Relaxed point defects in RbPrB12 (Fm-3m)

Each is one defect in a periodic cell, named by the atoms that it adds and removes. Nearby atoms may have rearranged, and its site needn't be the most stable one. Unless it was free, the lattice is the bulk crystal's, which may come from another functional.

One interstitial C atom (B96CPr8Rb8), relaxed in r2SCAN with the lattice free:
113
Lattice="8.4271 -0.0472 -8.3827 -8.3907 -8.3908 -0.0108 16.7707 16.7707 -16.7546" pbc="T T T"
B 17.659 10.437 -23.059
B 18.912 11.682 -23.066
B 21.876 14.65 -23.098
B 23.116 15.9 -23.065
Rb 16.82 12.512 -20.994
Rb 20.989 16.738 -20.952
B 14.682 10.46 -20.107
B 18.92 14.618 -20.102
B 10.538 3.275 -18.877
B 10.684 4.947 -18.878
B 11.81 6.244 -18.866
B 13.504 6.278 -18.867
B 14.749 7.51 -18.871
B 14.696 9.209 -18.865
B 13.422 10.42 -18.858
B 17.65 10.439 -18.861
B 15.929 10.458 -18.863
B 14.631 11.692 -18.868
B 18.888 15.842 -18.858
B 17.761 14.408 -18.827
B 10.551 6.217 -17.615
B 14.689 10.463 -17.619
Rb 8.402 8.399 -16.751
Pr 12.601 8.358 -16.781
Pr 8.477 4.092 -16.735
B 14.734 14.731 -15.95
B 10.539 6.243 -15.912
B 10.476 10.473 -15.922
B 14.698 10.463 -15.919
B 6.339 -0.879 -14.674
B 7.557 2.075 -14.679
B 9.276 2.054 -14.674
B 10.529 3.297 -14.664
B 10.518 5.011 -14.662
B 7.56 6.295 -14.694
B 9.27 6.266 -14.678
B 11.771 6.26 -14.651
B 10.513 7.508 -14.677
B 10.487 9.228 -14.677
B 14.706 9.224 -14.669
B 11.732 10.482 -14.683
B 13.449 10.475 -14.683
B 14.702 11.725 -14.688
B 14.7 13.445 -14.716
B 13.488 6.252 -14.632
B 6.302 6.299 -13.462
B 6.291 2.095 -13.439
B 10.508 6.258 -13.425
B 10.482 10.479 -13.433
Pr 4.2 4.196 -12.56
Rb 8.397 4.168 -12.58
Pr 8.384 8.381 -12.569
Rb 12.562 8.39 -12.612
B 6.278 2.099 -11.73
B 6.305 6.302 -11.74
B 10.511 6.252 -11.725
B 10.478 10.475 -11.725
B 3.351 -2.19 -10.496
B 5.052 -2.194 -10.495
B 2.118 -0.892 -10.491
B 5.912 -0.729 -10.483
B 6.067 0.94 -10.455
B 9.236 2.016 -10.481
B 3.325 2.108 -10.494
B 7.501 2.067 -10.486
B 4.998 2.254 -10.495
B 10.487 3.271 -10.479
B 6.295 3.38 -10.483
B 10.47 4.991 -10.476
B 6.328 5.074 -10.485
B 7.56 6.318 -10.489
B 9.26 6.266 -10.482
B 10.489 9.22 -10.479
B 2.122 -2.132 -9.247
B 2.092 2.089 -9.245
B 6.267 2.121 -9.232
B 6.307 6.304 -9.235
Rb 0 -0.003 -8.39
Pr 4.142 0.047 -8.352
Rb 4.214 4.211 -8.359
Pr 8.409 4.171 -8.398
B 2.123 -2.123 -7.547
B 2.101 2.097 -7.534
B 6.293 2.109 -7.529
B 6.306 6.303 -7.514
B -0.832 -6.308 -6.306
B -2.081 -5.05 -6.279
B 2.134 -3.372 -6.311
B -2.088 -3.333 -6.26
B -0.829 -2.091 -6.291
B 0.883 -2.115 -6.297
B 3.385 -2.119 -6.317
B 2.126 -0.873 -6.296
B 2.104 0.846 -6.291
B 6.317 0.84 -6.295
B 3.348 2.099 -6.282
B 5.061 2.087 -6.279
B -2.082 -6.313 -5.053
B 2.145 -2.14 -5.056
B -2.047 -2.05 -5.028
B 2.089 2.086 -5.043
Pr 0.02 0.017 -4.21
Pr 4.151 4.148 -4.191
B -2.023 -2.026 -3.304
B 2.075 2.072 -3.34
C -1.066 -1.069 -2.195
B -5.069 -6.334 -2.107
B -2.143 -3.379 -2.112
B -0.679 -2.519 -2.1
B 2.066 0.806 -2.098
B -6.315 -6.318 -0.867
B -2.017 -2.02 -0.931
Rb -4.194 -4.197 -0.014
